Relaxed structures: AlAs0.0625Sb0.9375/InP0.3125Sb0.6875 on Al0.0625Ga0.9375Sb(001)

Each layer is strained to the substrate's lattice, and an alloy is one quasirandom cell.

Bulk InP0.3125Sb0.6875, strained in its (001) plane (16 In, 5 P and 11 Sb atoms), relaxed in r2SCAN+rVV10:
32
Lattice="8.6451 0 0 0 8.6451 0 0 0 13.0908" pbc="T T T"
In 8.639 4.338 0.837
In 4.324 4.319 0.873
In 4.148 0.001 1.001
In 0.163 8.626 0.973
Sb 2.138 4.339 2.559
Sb 6.504 4.355 2.571
P 2.134 8.605 2.602
Sb 6.497 8.619 2.564
In 2.045 2.035 4.096
In 6.643 2.176 4.25
In 2.151 6.581 4.215
In 6.484 6.473 4.362
P 0.072 2.172 5.731
Sb 4.292 2.171 5.728
P 0.044 6.48 5.726
P 4.271 6.464 5.719
In 0.022 0.001 7.117
In 0.123 4.334 7.214
In 4.318 8.499 7.234
In 4.186 4.455 7.333
Sb 6.505 4.347 8.905
P 2.126 4.353 8.852
Sb 2.137 8.635 8.898
Sb 6.521 8.626 8.874
In 2.159 2.323 10.425
In 2.138 6.34 10.455
In 6.476 2.135 10.611
In 6.497 6.517 10.647
Sb 0.06 2.136 12.265
Sb 4.252 2.138 12.27
Sb 0.064 6.511 12.271
Sb 4.253 6.506 12.275

A superlattice of the two layers (24 Al, 2 As, 24 In, 9 P and 37 Sb atoms), relaxed in r2SCAN:
96
Lattice="8.6451 0 0 0 8.6451 0 0 0 38.09" pbc="T T T"
Al 0.048 4.329 0.608
Al 4.287 4.5 0.714
Al 0.104 8.634 0.745
Al 4.211 8.501 0.863
Sb 6.516 4.353 2.176
Sb 6.51 8.617 2.236
Sb 2.136 4.349 2.25
As 2.128 8.612 2.251
Al 2.16 2.051 3.669
Al 6.484 2.171 3.732
Al 2.124 6.588 3.727
Al 6.523 6.475 3.793
Sb 0.015 2.149 5.278
Sb 4.307 2.147 5.272
Sb 4.308 6.494 5.283
Sb 0.018 6.496 5.353
Al 4.309 4.319 6.84
Al 4.326 0.001 6.859
Al 8.642 0.018 6.884
Al 0.015 4.305 6.865
Sb 2.168 0.005 8.431
Sb 6.478 0.005 8.433
Sb 2.168 4.316 8.426
Sb 6.479 4.316 8.427
Al 6.482 2.148 10.008
Al 2.165 2.166 9.991
Al 2.163 6.477 9.984
Al 6.483 6.495 10.002
Sb 0.013 2.149 11.563
Sb 4.311 2.15 11.561
Sb 0.012 6.493 11.562
Sb 4.311 6.493 11.562
Al 4.218 0.003 13.145
Al 4.332 4.317 13.103
Al 8.635 4.32 13.11
Al 0.104 8.644 13.153
As 2.167 0.005 14.592
Sb 6.478 0.004 14.599
Sb 2.166 4.315 14.643
Sb 6.478 4.314 14.7
Al 2.16 2.034 16.082
Al 2.182 6.607 16.055
Al 6.483 2.104 16.227
Al 6.463 6.534 16.2
Sb 0.047 6.571 17.624
Sb 0.046 2.074 17.706
Sb 4.273 2.073 17.709
Sb 4.273 6.561 17.708
In 0.032 4.363 19.289
In 4.293 4.314 19.356
In 0.12 8.595 19.549
In 4.183 8.641 19.603
Sb 6.516 4.366 21.04
Sb 2.131 4.344 21.084
P 2.125 8.596 21.156
Sb 6.501 8.614 21.188
In 2.041 2.039 22.645
In 6.652 2.222 22.8
In 2.151 6.572 22.779
In 6.483 6.434 22.931
P 0.074 2.182 24.304
Sb 4.294 2.184 24.288
P 0.044 6.467 24.307
P 4.27 6.453 24.302
In 0.022 0.002 25.7
In 0.123 4.331 25.817
In 4.32 8.507 25.81
In 4.184 4.449 25.932
Sb 6.502 4.344 27.518
P 2.127 4.353 27.465
Sb 2.14 8.639 27.502
Sb 6.52 8.626 27.475
In 2.156 2.33 29.056
In 2.142 6.339 29.08
In 6.474 2.13 29.235
In 6.496 6.519 29.267
Sb 0.055 2.151 30.912
Sb 4.254 2.153 30.915
Sb 0.063 6.493 30.907
Sb 4.257 6.49 30.919
In 8.609 4.342 32.615
In 4.132 0.001 32.726
In 4.35 4.318 32.653
In 0.174 8.62 32.693
Sb 2.136 4.344 34.328
P 2.13 8.609 34.349
Sb 6.497 8.618 34.263
Sb 6.504 4.356 34.42
In 2.04 2.03 35.87
In 6.646 2.101 36.036
In 2.147 6.594 35.99
In 6.489 6.558 36.151
Sb 4.286 2.124 37.532
P 0.05 6.533 37.55
P 4.267 6.552 37.538
P 0.075 2.109 37.554
